Relaxed structures from a DFT study of these cases:
- bis(tert-butylimido)bis(dimethylamido)molybdenum adsorbed on a full inhibitor layer of butanal (bound by butanal → C4H7O* + ½ H2; 5.6 per nm²) on bare TiN(100)
- the reaction Mo(NtBu)2(NMe2)2 → Mo(NtBu)2(NMe2)* + NMe2* (Mo(NtBu)2(NMe2)2 = bis(tert-butylimido)bis(dimethylamido)molybdenum) at a full inhibitor layer of butanal (bound by butanal → C4H7O* + ½ H2; 5.6 per nm²) on bare TiN(100)
- the reaction [C4H7O]* + Mo(NtBu)2(NMe2)2 → NMe2* + [C4H7O]Mo(NtBu)2(NMe2)* (Mo(NtBu)2(NMe2)2 = bis(tert-butylimido)bis(dimethylamido)molybdenum) at a full inhibitor layer of butanal (bound by butanal → C4H7O* + ½ H2; 5.6 per nm²) on bare TiN(100)
- bis(tert-butylimido)bis(dimethylamido)molybdenum adsorbed on a full inhibitor layer of butanal (bound by butanal → C4H7O* + ½ H2; 5.6 per nm²), less one molecule per cell, on bare TiN(100)
- the reaction [C4H7O]* + Mo(NtBu)2(NMe2)2 → NMe2* + [C4H7O]Mo(NtBu)2(NMe2)* (Mo(NtBu)2(NMe2)2 = bis(tert-butylimido)bis(dimethylamido)molybdenum) at a full inhibitor layer of butanal (bound by butanal → C4H7O* + ½ H2; 5.6 per nm²), less one molecule per cell, on bare TiN(100)
- the reaction Mo(NtBu)2(NMe2)2 → Mo(NtBu)2(NMe2)* + NMe2* (Mo(NtBu)2(NMe2)2 = bis(tert-butylimido)bis(dimethylamido)molybdenum) at a full inhibitor layer of butanal (bound by butanal → C4H7O* + ½ H2; 5.6 per nm²), less one molecule per cell, on bare TiN(100)

They can include metastable forms and reference structures, such as a clean host or a free molecule. Learned potentials proposed many of the starting structures, and made any amorphous part.

A slab (C48H93MoN84O9Ti80), relaxed in r2SCAN+rVV10 with the first 80 atoms held:
315
Lattice="13.3585 0 0 0 13.3585 0 0 0 32.5" pbc="T T F"
N 0 0 6
N 6.679 0 6
Ti 4.676 0.668 6
Ti 11.355 0.668 6
N 2.672 1.336 6
N 9.351 1.336 6
Ti 0.668 2.004 6
Ti 7.347 2.004 6
N 5.343 2.672 6
N 12.023 2.672 6
Ti 3.34 3.34 6
Ti 10.019 3.34 6
N 1.336 4.008 6
N 8.015 4.008 6
Ti 6.011 4.676 6
Ti 12.691 4.676 6
N 4.008 5.343 6
N 10.687 5.343 6
Ti 2.004 6.011 6
Ti 8.683 6.011 6
N 0 6.679 6
N 6.679 6.679 6
Ti 4.676 7.347 6
Ti 11.355 7.347 6
N 2.672 8.015 6
N 9.351 8.015 6
Ti 0.668 8.683 6
Ti 7.347 8.683 6
N 5.343 9.351 6
N 12.023 9.351 6
Ti 3.34 10.019 6
Ti 10.019 10.019 6
N 1.336 10.687 6
N 8.015 10.687 6
Ti 6.011 11.355 6
Ti 12.691 11.355 6
N 4.008 12.023 6
N 10.687 12.023 6
Ti 2.004 12.691 6
Ti 8.683 12.691 6
Ti 0 0 8.112
Ti 6.679 0 8.112
N 4.676 0.668 8.112
N 11.355 0.668 8.112
Ti 2.672 1.336 8.112
Ti 9.351 1.336 8.112
N 0.668 2.004 8.112
N 7.347 2.004 8.112
Ti 5.343 2.672 8.112
Ti 12.023 2.672 8.112
N 3.34 3.34 8.112
N 10.019 3.34 8.112
Ti 1.336 4.008 8.112
Ti 8.015 4.008 8.112
N 6.011 4.676 8.112
N 12.691 4.676 8.112
Ti 4.008 5.343 8.112
Ti 10.687 5.343 8.112
N 2.004 6.011 8.112
N 8.683 6.011 8.112
Ti 0 6.679 8.112
Ti 6.679 6.679 8.112
N 4.676 7.347 8.112
N 11.355 7.347 8.112
Ti 2.672 8.015 8.112
Ti 9.351 8.015 8.112
N 0.668 8.683 8.112
N 7.347 8.683 8.112
Ti 5.343 9.351 8.112
Ti 12.023 9.351 8.112
N 3.34 10.019 8.112
N 10.019 10.019 8.112
Ti 1.336 10.687 8.112
Ti 8.015 10.687 8.112
N 6.011 11.355 8.112
N 12.691 11.355 8.112
Ti 4.008 12.023 8.112
Ti 10.687 12.023 8.112
N 2.004 12.691 8.112
N 8.683 12.691 8.112
Ti 4.675 0.647 10.218
Ti 11.361 0.675 10.225
N 2.675 1.334 10.221
Ti 0.659 1.971 10.202
Ti 7.353 2.024 10.218
N 5.345 2.665 10.242
N 12.02 2.676 10.227
Ti 3.362 3.355 10.194
Ti 10.009 3.353 10.223
N 1.331 4.008 10.233
Ti 6.014 4.674 10.243
Ti 12.66 4.689 10.212
Ti 2.036 6.024 10.231
Ti 8.705 6.003 10.234
N 0.002 6.681 10.241
Ti 4.675 7.344 10.235
Ti 11.337 7.36 10.229
Ti 0.651 8.687 10.227
Ti 7.351 8.704 10.24
Ti 3.368 10.018 10.231
Ti 10.027 9.999 10.226
N 1.338 10.68 10.236
Ti 6.003 11.331 10.221
Ti 12.683 11.362 10.228
N 10.682 12.021 10.239
Ti 2.001 12.679 10.216
Ti 8.677 12.673 10.224
N 6.681 13.355 10.237
N 9.352 1.335 10.254
N 8.012 4.011 10.27
N 4.017 5.345 10.263
N 10.689 5.35 10.267
N 6.689 6.682 10.272
N 2.671 8.022 10.254
N 9.344 8.013 10.274
N 5.348 9.341 10.279
N 12.024 9.353 10.27
N 8.017 10.688 10.271
N 4.008 12.02 10.262
N 13.357 13.352 10.264
Ti 6.673 0.003 12.212
Ti 2.668 1.328 12.196
Ti 12.055 2.672 12.225
N 3.31 3.314 12.248
Ti 1.346 4.009 12.209
Ti 0.012 6.678 12.225
Ti 1.323 10.692 12.216
Ti 10.693 12.038 12.224
N 4.675 0.671 12.322
N 11.345 0.676 12.331
Ti 9.344 1.338 12.314
N 0.682 2.01 12.288
N 7.325 1.976 12.3
Ti 5.326 2.667 12.299
N 10.049 3.341 12.288
N 6.035 4.671 12.34
N 12.717 4.67 12.325
N 8.682 5.989 12.292
Ti 6.678 6.668 12.311
N 4.681 7.313 12.305
N 11.369 7.351 12.323
Ti 2.68 7.997 12.327
N 0.676 8.684 12.345
N 7.326 8.696 12.3
N 3.321 10.037 12.282
N 10.03 10.036 12.312
N 6.002 11.365 12.331
N 12.695 11.374 12.337
N 1.999 12.692 12.302
N 8.687 12.71 12.325
Ti 8.011 3.99 12.448
Ti 3.99 5.322 12.435
N 1.995 6.001 12.373
Ti 13.349 0.021 12.514
Ti 10.697 5.333 12.542
Ti 9.373 8.025 12.47
Ti 5.344 9.353 12.481
Ti 8.015 10.701 12.532
Ti 4.003 12.042 12.525
Ti 12.036 9.349 12.562
O 4.042 4.891 14.334
O 9.111 8.002 14.317
O 0.047 0.276 14.377
O 8.179 3.612 14.358
O 10.735 5.394 14.372
O 4.963 9.192 14.364
O 12.001 9.428 14.402
O 7.954 10.817 14.375
O 3.842 12.13 14.389
H 12.133 2.566 14.607
H 3.542 6.92 14.715
H 8.017 0.958 14.763
H 3.468 2.319 14.781
C 9.099 2.771 14.78
C 4.84 3.924 14.753
H 7.767 5.75 14.816
C 3.021 7.861 14.842
C 3.728 9.028 14.785
H 1.837 12.31 14.814
C 8.993 1.416 14.898
C 4.509 2.616 14.918
H 0.971 7.209 14.924
H 10.962 0.501 14.974
H 10.048 3.247 15.049
H 5.863 4.22 14.999
C 7.991 7.838 14.996
C 7.308 6.68 15.146
H 3.228 9.943 15.11
H 10.494 10.613 15.14
H 6.306 11.816 15.09
C 0.335 1.292 15.185
C 13.044 2.467 15.21
H 5.334 0.676 15.32
H 11.483 7.044 15.338
C 2.831 12.211 15.259
C 11.431 10.109 15.398
C 7.236 11.315 15.379
H 0.219 4.512 15.499
C 10.942 6.106 15.482
C 1.68 7.805 15.519
H 7.611 8.746 15.468
C 10.059 0.588 15.587
H 6.43 2.038 15.612
H 1.243 8.809 15.57
C 5.395 1.7 15.708
H 5.266 6.243 15.676
H 9.665 12.932 15.696
H 1.18 1.111 15.853
C 13.355 3.621 16.107
C 6.185 6.605 16.137
H 5.96 7.615 16.496
H 2.084 3.219 16.595
H 12.445 3.902 16.649
C 11.934 10.164 16.638
C 2.96 12.164 16.592
C 10.509 5.729 16.69
C 7.57 11.175 16.669
H 9.935 4.808 16.781
H 2.206 6.175 16.844
H 10.853 2.146 16.884
C 1.779 7.18 16.909
H 12.844 9.607 16.852
H 8.474 10.621 16.917
H 0.864 12.242 16.94
C 10.456 1.132 16.961
H 6.835 4.698 16.953
H 3.951 12.056 17.024
C 1.126 3.38 17.096
C 4.997 1.721 17.186
H 3.962 1.394 17.319
C 6.554 5.695 17.308
H 11.231 0.511 17.415
H 0.796 7.104 17.382
H 10.485 11.539 17.365
H 5.909 12.281 17.362
C 1.79 12.178 17.521
H 9.597 1.163 17.633
H 5.082 2.737 17.576
H 2.432 7.773 17.554
H 0.92 2.506 17.72
H 11.242 7.466 17.654
H 5.639 1.071 17.784
H 1.241 4.239 17.756
H 1.693 10.03 17.809
C 11.318 10.945 17.751
C 6.743 11.717 17.785
H 7.409 6.093 17.856
C 10.789 6.509 17.929
H 5.727 5.588 18.014
H 12.051 11.664 18.138
H 7.883 0.145 18.239
H 1.825 13.07 18.162
H 4.972 8.72 18.307
H 9.846 6.749 18.437
H 7.371 8.476 18.418
C 1.759 10.937 18.414
H 6.301 10.89 18.352
H 12.681 5.584 18.457
H 10.028 9.409 18.587
C 7.528 12.606 18.748
H 3.677 4.392 18.757
C 11.701 5.761 18.905
C 10.835 10.071 18.911
H 2.671 10.866 19.013
H 7.243 3.472 19.127
H 8.703 4.467 19.06
H 0.908 10.955 19.098
H 8.402 12.08 19.142
H 11.28 4.788 19.171
H 11.644 9.442 19.291
C 4.915 8.651 19.405
H 2.861 3.03 19.544
C 7.309 8.416 19.516
H 8.81 2.777 19.592
C 8.194 3.681 19.62
H 1.966 6.036 19.6
H 6.911 12.917 19.594
C 3.598 3.825 19.687
H 3.97 8.178 19.673
H 10.468 10.682 19.739
H 11.848 6.327 19.829
H 4.906 9.679 19.796
H 4.569 3.372 19.895
H 8.118 7.776 19.872
N 6.028 7.892 19.936
H 7.481 9.43 19.908
H 1.074 4.71 20.369
C 1.869 5.446 20.514
C 3.195 4.748 20.839
N 4.211 5.753 21.019
C 7.962 4.116 21.071
N 7.162 5.313 21.099
H 9.799 5.255 21.223
Mo 5.815 6.434 21.242
H 1.579 6.114 21.327
H 6.297 2.757 21.355
H 9.964 3.557 21.707
C 9.307 4.429 21.739
C 7.246 2.998 21.837
H 7.862 2.095 21.86
H 2.279 3.186 22.04
C 3.062 3.942 22.137
H 4.006 3.446 22.367
H 9.156 4.712 22.782
H 7.042 3.312 22.862
H 2.809 4.602 22.968
N 5.868 7.118 23.086
H 3.798 7.409 23.237
H 7.945 6.918 23.287
C 4.7 7.537 23.833
C 7.082 7.25 23.862
H 4.774 8.595 24.124
H 7.25 8.294 24.161
H 7.025 6.651 24.783
H 4.597 6.951 24.758

A slab (C48H93MoN84O9Ti80), relaxed in r2SCAN+rVV10 with the first 80 atoms held:
315
Lattice="13.3585 0 0 0 13.3585 0 0 0 32.5" pbc="T T F"
N 0 0 6
N 6.679 0 6
Ti 4.676 0.668 6
Ti 11.355 0.668 6
N 2.672 1.336 6
N 9.351 1.336 6
Ti 0.668 2.004 6
Ti 7.347 2.004 6
N 5.343 2.672 6
N 12.023 2.672 6
Ti 3.34 3.34 6
Ti 10.019 3.34 6
N 1.336 4.008 6
N 8.015 4.008 6
Ti 6.011 4.676 6
Ti 12.691 4.676 6
N 4.008 5.343 6
N 10.687 5.343 6
Ti 2.004 6.011 6
Ti 8.683 6.011 6
N 0 6.679 6
N 6.679 6.679 6
Ti 4.676 7.347 6
Ti 11.355 7.347 6
N 2.672 8.015 6
N 9.351 8.015 6
Ti 0.668 8.683 6
Ti 7.347 8.683 6
N 5.343 9.351 6
N 12.023 9.351 6
Ti 3.34 10.019 6
Ti 10.019 10.019 6
N 1.336 10.687 6
N 8.015 10.687 6
Ti 6.011 11.355 6
Ti 12.691 11.355 6
N 4.008 12.023 6
N 10.687 12.023 6
Ti 2.004 12.691 6
Ti 8.683 12.691 6
Ti 0 0 8.112
Ti 6.679 0 8.112
N 4.676 0.668 8.112
N 11.355 0.668 8.112
Ti 2.672 1.336 8.112
Ti 9.351 1.336 8.112
N 0.668 2.004 8.112
N 7.347 2.004 8.112
Ti 5.343 2.672 8.112
Ti 12.023 2.672 8.112
N 3.34 3.34 8.112
N 10.019 3.34 8.112
Ti 1.336 4.008 8.112
Ti 8.015 4.008 8.112
N 6.011 4.676 8.112
N 12.691 4.676 8.112
Ti 4.008 5.343 8.112
Ti 10.687 5.343 8.112
N 2.004 6.011 8.112
N 8.683 6.011 8.112
Ti 0 6.679 8.112
Ti 6.679 6.679 8.112
N 4.676 7.347 8.112
N 11.355 7.347 8.112
Ti 2.672 8.015 8.112
Ti 9.351 8.015 8.112
N 0.668 8.683 8.112
N 7.347 8.683 8.112
Ti 5.343 9.351 8.112
Ti 12.023 9.351 8.112
N 3.34 10.019 8.112
N 10.019 10.019 8.112
Ti 1.336 10.687 8.112
Ti 8.015 10.687 8.112
N 6.011 11.355 8.112
N 12.691 11.355 8.112
Ti 4.008 12.023 8.112
Ti 10.687 12.023 8.112
N 2.004 12.691 8.112
N 8.683 12.691 8.112
Ti 4.676 0.647 10.217
Ti 11.361 0.675 10.225
N 2.674 1.333 10.221
Ti 0.659 1.972 10.202
Ti 7.353 2.024 10.218
N 5.345 2.666 10.242
N 12.021 2.676 10.228
Ti 3.361 3.354 10.194
Ti 10.01 3.354 10.223
N 1.331 4.008 10.233
Ti 6.015 4.675 10.243
Ti 12.66 4.689 10.213
Ti 2.035 6.025 10.231
Ti 8.705 6.003 10.235
N 0.002 6.681 10.242
Ti 4.676 7.344 10.235
Ti 11.337 7.36 10.229
Ti 0.651 8.687 10.228
Ti 7.351 8.704 10.241
Ti 3.367 10.017 10.231
Ti 10.026 9.999 10.226
N 1.338 10.68 10.236
Ti 6.004 11.33 10.22
Ti 12.684 11.361 10.228
N 10.683 12.021 10.239
Ti 2.001 12.678 10.216
Ti 8.677 12.672 10.224
N 6.681 13.355 10.236
N 9.352 1.335 10.254
N 8.013 4.011 10.27
N 4.016 5.344 10.264
N 10.689 5.35 10.267
N 6.69 6.682 10.273
N 2.671 8.022 10.253
N 9.343 8.013 10.274
N 5.348 9.341 10.28
N 12.024 9.353 10.271
N 8.017 10.687 10.271
N 4.009 12.02 10.261
N 13.357 13.352 10.264
Ti 6.674 0.004 12.212
Ti 2.669 1.327 12.196
Ti 12.056 2.672 12.227
N 3.31 3.313 12.247
Ti 1.346 4.009 12.209
Ti 0.011 6.678 12.226
Ti 1.323 10.693 12.216
Ti 10.694 12.038 12.224
N 4.675 0.672 12.32
N 11.346 0.675 12.331
Ti 9.345 1.337 12.314
N 0.682 2.01 12.288
N 7.325 1.976 12.299
Ti 5.324 2.669 12.296
N 10.048 3.34 12.289
N 6.034 4.671 12.339
N 12.717 4.671 12.325
N 8.683 5.988 12.292
Ti 6.678 6.666 12.314
N 4.681 7.313 12.305
N 11.369 7.351 12.323
Ti 2.68 7.996 12.326
N 0.676 8.684 12.345
N 7.326 8.697 12.301
N 3.321 10.037 12.279
N 10.03 10.037 12.312
N 6.003 11.365 12.33
N 12.696 11.373 12.337
N 1.999 12.692 12.302
N 8.687 12.71 12.325
Ti 8.012 3.987 12.448
Ti 3.99 5.322 12.437
N 1.996 6.001 12.373
Ti 13.35 0.02 12.513
Ti 10.696 5.333 12.542
Ti 9.373 8.026 12.467
Ti 5.344 9.353 12.48
Ti 8.013 10.703 12.536
Ti 4.004 12.041 12.522
Ti 12.036 9.349 12.564
O 4.04 4.883 14.334
O 9.11 7.999 14.316
O 0.048 0.277 14.378
O 8.179 3.609 14.361
O 10.735 5.395 14.372
O 4.956 9.194 14.363
O 12.001 9.425 14.404
O 7.952 10.821 14.377
O 3.849 12.128 14.384
H 12.116 2.561 14.601
H 8.023 0.954 14.75
C 4.839 3.914 14.748
H 3.543 6.919 14.721
H 3.456 2.318 14.797
C 9.099 2.77 14.786
H 7.776 5.741 14.827
C 3.017 7.859 14.841
C 3.718 9.028 14.778
H 1.85 12.339 14.828
C 8.996 1.414 14.897
C 4.5 2.609 14.923
H 0.972 7.193 14.922
H 10.964 0.496 14.982
H 5.867 4.204 14.978
C 7.982 7.834 14.981
H 10.044 3.248 15.066
C 7.307 6.671 15.139
H 3.213 9.944 15.093
H 6.299 11.775 15.141
C 0.326 1.298 15.183
C 13.028 2.469 15.205
H 10.492 10.597 15.159
H 5.317 0.662 15.29
H 11.474 7.058 15.324
C 2.847 12.226 15.263
H 7.587 8.743 15.438
C 11.436 10.102 15.407
C 7.242 11.285 15.404
H 0.179 4.518 15.499
C 10.939 6.117 15.476
C 1.674 7.801 15.513
C 10.056 0.582 15.589
H 6.429 2.012 15.574
H 1.23 8.802 15.553
C 5.394 1.68 15.688
H 5.259 6.239 15.653
H 9.662 12.925 15.691
H 1.17 1.124 15.855
C 13.328 3.623 16.104
C 6.174 6.603 16.121
H 5.947 7.616 16.469
H 2.064 3.241 16.586
C 11.954 10.162 16.64
C 2.993 12.175 16.593
H 12.418 3.893 16.651
C 10.508 5.749 16.688
C 7.605 11.12 16.684
H 9.941 4.824 16.787
H 12.871 9.614 16.844
H 10.844 2.133 16.899
H 2.21 6.188 16.855
C 1.774 7.19 16.909
H 8.525 10.579 16.898
C 10.445 1.12 16.968
H 6.801 4.697 16.954
H 3.989 12.051 17.01
H 0.904 12.279 16.976
C 1.104 3.392 17.089
C 5.03 1.688 17.175
H 3.988 1.393 17.326
C 6.53 5.7 17.3
H 11.216 0.496 17.426
H 0.79 7.111 17.381
H 10.517 11.541 17.383
H 5.93 12.162 17.446
H 2.421 7.795 17.55
C 1.84 12.204 17.541
H 9.581 1.148 17.634
H 5.158 2.692 17.581
H 11.241 7.495 17.634
H 5.662 1.004 17.745
H 0.91 2.516 17.714
H 1.213 4.252 17.75
H 7.388 6.093 17.849
H 1.71 10.058 17.828
C 11.348 10.939 17.762
C 6.794 11.615 17.832
C 10.778 6.545 17.918
H 5.699 5.607 18.004
H 12.09 11.65 18.147
H 1.895 13.095 18.182
H 7.905 0.061 18.291
H 9.831 6.8 18.411
H 5.036 8.618 18.385
H 6.393 10.763 18.393
C 1.81 10.961 18.434
H 12.66 5.621 18.488
H 7.444 8.388 18.542
H 10.046 9.416 18.607
H 3.694 4.348 18.736
C 7.579 12.506 18.793
C 11.673 5.805 18.917
C 10.866 10.066 18.922
H 2.736 10.872 19.007
H 7.271 3.461 19.055
H 8.725 4.467 19.063
H 0.979 10.994 19.141
H 11.245 4.836 19.185
H 8.471 11.993 19.16
H 11.671 9.424 19.288
H 8.838 2.747 19.487
H 2.83 2.996 19.485
C 4.967 8.564 19.482
C 8.217 3.643 19.567
H 2.017 6.02 19.599
C 7.356 8.336 19.64
C 3.588 3.765 19.653
H 4.015 8.105 19.747
H 6.973 12.79 19.656
H 11.805 6.381 19.837
H 10.517 10.677 19.757
H 4.542 3.278 19.859
H 4.966 9.598 19.86
H 8.162 7.708 20.02
N 6.069 7.805 20.034
H 7.506 9.355 20.028
H 1.081 4.704 20.329
C 1.895 5.414 20.498
C 3.199 4.672 20.822
C 7.971 3.985 21.04
N 4.237 5.646 21.037
N 7.195 5.196 21.13
H 6.273 2.652 21.216
H 9.825 5.079 21.301
H 1.616 6.072 21.323
Mo 5.844 6.311 21.298
H 7.817 1.918 21.686
C 7.223 2.834 21.721
H 9.952 3.347 21.663
C 9.31 4.227 21.748
H 2.228 3.105 21.971
C 3.027 3.84 22.098
H 3.955 3.316 22.332
H 7.017 3.08 22.764
H 9.147 4.437 22.807
H 2.775 4.487 22.941
N 5.891 6.935 23.163
H 3.83 7.303 23.272
H 7.952 6.652 23.41
C 4.721 7.381 23.892
C 7.084 6.976 23.982
H 4.83 8.428 24.21
H 7.274 7.993 24.351
H 4.57 6.779 24.8
H 6.982 6.323 24.862

A slab (C36H63N80O9Ti80), relaxed in r2SCAN+rVV10 with the first 80 atoms held:
268
Lattice="13.3585 0 0 0 13.3585 0 0 0 27.5" pbc="T T F"
N 0 0 6
N 6.679 0 6
Ti 4.676 0.668 6
Ti 11.355 0.668 6
N 2.672 1.336 6
N 9.351 1.336 6
Ti 0.668 2.004 6
Ti 7.347 2.004 6
N 5.343 2.672 6
N 12.023 2.672 6
Ti 3.34 3.34 6
Ti 10.019 3.34 6
N 1.336 4.008 6
N 8.015 4.008 6
Ti 6.011 4.676 6
Ti 12.691 4.676 6
N 4.008 5.343 6
N 10.687 5.343 6
Ti 2.004 6.011 6
Ti 8.683 6.011 6
N 0 6.679 6
N 6.679 6.679 6
Ti 4.676 7.347 6
Ti 11.355 7.347 6
N 2.672 8.015 6
N 9.351 8.015 6
Ti 0.668 8.683 6
Ti 7.347 8.683 6
N 5.343 9.351 6
N 12.023 9.351 6
Ti 3.34 10.019 6
Ti 10.019 10.019 6
N 1.336 10.687 6
N 8.015 10.687 6
Ti 6.011 11.355 6
Ti 12.691 11.355 6
N 4.008 12.023 6
N 10.687 12.023 6
Ti 2.004 12.691 6
Ti 8.683 12.691 6
Ti 0 0 8.112
Ti 6.679 0 8.112
N 4.676 0.668 8.112
N 11.355 0.668 8.112
Ti 2.672 1.336 8.112
Ti 9.351 1.336 8.112
N 0.668 2.004 8.112
N 7.347 2.004 8.112
Ti 5.343 2.672 8.112
Ti 12.023 2.672 8.112
N 3.34 3.34 8.112
N 10.019 3.34 8.112
Ti 1.336 4.008 8.112
Ti 8.015 4.008 8.112
N 6.011 4.676 8.112
N 12.691 4.676 8.112
Ti 4.008 5.343 8.112
Ti 10.687 5.343 8.112
N 2.004 6.011 8.112
N 8.683 6.011 8.112
Ti 0 6.679 8.112
Ti 6.679 6.679 8.112
N 4.676 7.347 8.112
N 11.355 7.347 8.112
Ti 2.672 8.015 8.112
Ti 9.351 8.015 8.112
N 0.668 8.683 8.112
N 7.347 8.683 8.112
Ti 5.343 9.351 8.112
Ti 12.023 9.351 8.112
N 3.34 10.019 8.112
N 10.019 10.019 8.112
Ti 1.336 10.687 8.112
Ti 8.015 10.687 8.112
N 6.011 11.355 8.112
N 12.691 11.355 8.112
Ti 4.008 12.023 8.112
Ti 10.687 12.023 8.112
N 2.004 12.691 8.112
N 8.683 12.691 8.112
Ti 4.669 0.647 10.221
Ti 11.366 0.667 10.224
N 2.674 1.337 10.227
N 9.352 1.332 10.246
Ti 0.662 1.969 10.212
Ti 7.351 2.024 10.215
N 5.343 2.665 10.242
N 12.022 2.675 10.229
Ti 3.36 3.355 10.198
Ti 10.005 3.351 10.215
N 1.329 4.007 10.233
Ti 6.012 4.672 10.239
Ti 12.66 4.693 10.208
Ti 2.035 6.024 10.232
Ti 8.71 6.003 10.229
N 0.002 6.682 10.242
Ti 4.671 7.346 10.231
Ti 11.338 7.365 10.229
Ti 0.65 8.688 10.227
Ti 7.354 8.709 10.24
Ti 3.369 10.021 10.228
Ti 10.027 9.999 10.23
N 1.339 10.682 10.236
Ti 6.005 11.331 10.221
Ti 12.686 11.365 10.232
N 10.683 12.02 10.239
Ti 1.999 12.685 10.223
Ti 8.678 12.67 10.222
N 6.679 13.356 10.234
N 8.012 4.013 10.267
N 4.016 5.345 10.262
N 10.69 5.35 10.269
N 6.689 6.683 10.267
N 2.669 8.023 10.251
N 9.344 8.014 10.276
N 5.348 9.341 10.278
N 12.024 9.355 10.272
N 8.018 10.687 10.272
N 4.008 12.023 10.263
N 0.001 13.353 10.268
Ti 6.673 0.004 12.207
Ti 2.666 1.329 12.207
Ti 12.039 2.665 12.21
Ti 1.345 4.017 12.206
Ti 0.007 6.683 12.226
Ti 1.33 10.692 12.213
Ti 10.694 12.04 12.223
N 4.673 0.675 12.324
N 11.35 0.678 12.343
Ti 9.342 1.336 12.305
N 0.674 2.015 12.348
N 7.324 1.982 12.291
Ti 5.329 2.676 12.298
N 3.311 3.32 12.258
N 10.048 3.335 12.27
N 6.038 4.673 12.332
N 12.716 4.668 12.318
N 8.682 5.986 12.29
Ti 6.673 6.666 12.284
N 4.68 7.316 12.304
N 11.367 7.354 12.311
Ti 2.678 7.99 12.323
N 0.677 8.688 12.345
N 7.324 8.695 12.307
N 3.323 10.043 12.268
N 10.027 10.035 12.312
N 6.009 11.363 12.32
N 12.695 11.365 12.331
N 2.005 12.692 12.319
N 8.685 12.708 12.318
Ti 8.019 3.994 12.437
Ti 3.992 5.328 12.438
N 1.995 6.002 12.375
Ti 10.701 5.334 12.538
Ti 9.373 8.019 12.484
Ti 5.341 9.355 12.476
Ti 4.01 12.045 12.55
Ti 0.003 0.014 12.566
Ti 12.034 9.356 12.59
Ti 8.013 10.706 12.553
O 4.088 4.933 14.34
O 9.097 7.929 14.315
O 8.226 3.614 14.356
O 10.774 5.327 14.353
O 4.912 9.201 14.354
O 11.981 9.364 14.411
O 7.974 10.821 14.385
O 3.98 12.094 14.39
O 0.007 13.341 14.418
H 7.919 0.971 14.692
C 9.109 2.716 14.727
C 3.657 9.035 14.725
C 8.926 1.364 14.795
H 3.537 2.362 14.839
C 4.897 3.977 14.756
H 3.552 6.926 14.802
C 4.577 2.67 14.945
C 2.993 7.853 14.864
H 3.111 9.959 14.936
H 10.094 3.113 14.996
H 5.924 4.278 14.978
H 7.85 5.694 14.998
H 0.988 7.084 14.993
C 7.98 7.791 15.025
H 9.856 12.82 15.091
H 5.493 0.757 15.284
H 10.942 0.828 15.288
C 7.382 6.619 15.321
H 0.24 11.509 15.326
H 7.568 8.727 15.39
H 6.535 11.918 15.359
C 9.924 0.484 15.488
C 1.646 7.787 15.527
H 1.143 8.759 15.482
C 7.386 11.245 15.503
C 13.322 12.555 15.494
H 2.663 13.16 15.549
H 6.524 2.161 15.591
C 11.431 9.582 15.606
C 3.418 12.368 15.565
C 5.51 1.772 15.7
C 10.823 5.552 15.658
H 10.837 10.497 15.679
H 5.302 6.327 15.788
H 10.146 6.333 16.007
H 12.275 4.107 16.097
C 6.244 6.526 16.305
C 11.618 4.877 16.5
H 12.152 7.846 16.504
H 5.794 8.626 16.632
C 11.573 8.755 16.646
C 7.761 10.842 16.725
H 4.45 10.925 16.672
C 3.702 11.714 16.701
C 12.952 12.978 16.709
H 12.673 0.665 16.825
H 8.586 10.138 16.796
H 6.422 5.64 16.927
C 9.652 0.457 16.991
H 2.268 6.346 17.026
C 1.773 7.319 16.978
H 8.607 0.206 17.182
C 5.158 1.718 17.187
C 6.059 7.739 17.208
H 4.137 1.361 17.34
H 9.85 1.44 17.425
H 0.794 7.229 17.453
H 10.274 13.079 17.5
H 5.242 2.713 17.631
H 2.372 8.029 17.554
H 5.833 1.044 17.721
H 6.977 7.959 17.762
H 0.118 11.218 17.779
H 6.473 12.135 17.82
H 2.314 12.828 17.841
H 5.259 7.554 17.929
H 11.805 11.67 17.94
C 12.821 12.084 17.9
C 11.602 5.088 17.977
C 10.917 8.968 17.97
H 10.46 9.962 17.995
C 7.051 11.22 17.983
C 2.968 11.962 17.977
H 10.087 8.254 18.086
H 10.96 5.942 18.212
H 6.311 10.443 18.219
H 2.299 11.111 18.169
H 12.61 5.342 18.33
H 11.71 2.978 18.479
H 10.072 3.636 18.478
C 11.111 3.854 18.737
H 8.727 12.134 19.038
H 12.698 9.51 19.092
H 4.517 13 19.105
H 12.294 7.798 19.174
C 11.869 8.803 19.154
C 7.968 11.366 19.194
C 3.847 12.145 19.212
C 13.086 12.796 19.222
H 0.726 13.234 19.254
H 12.366 0.246 19.37
H 8.484 10.425 19.399
H 4.461 11.261 19.39
H 11.172 3.998 19.817
H 11.351 8.966 20.101
H 7.396 11.631 20.085
H 12.989 12.109 20.065
H 3.231 12.306 20.099
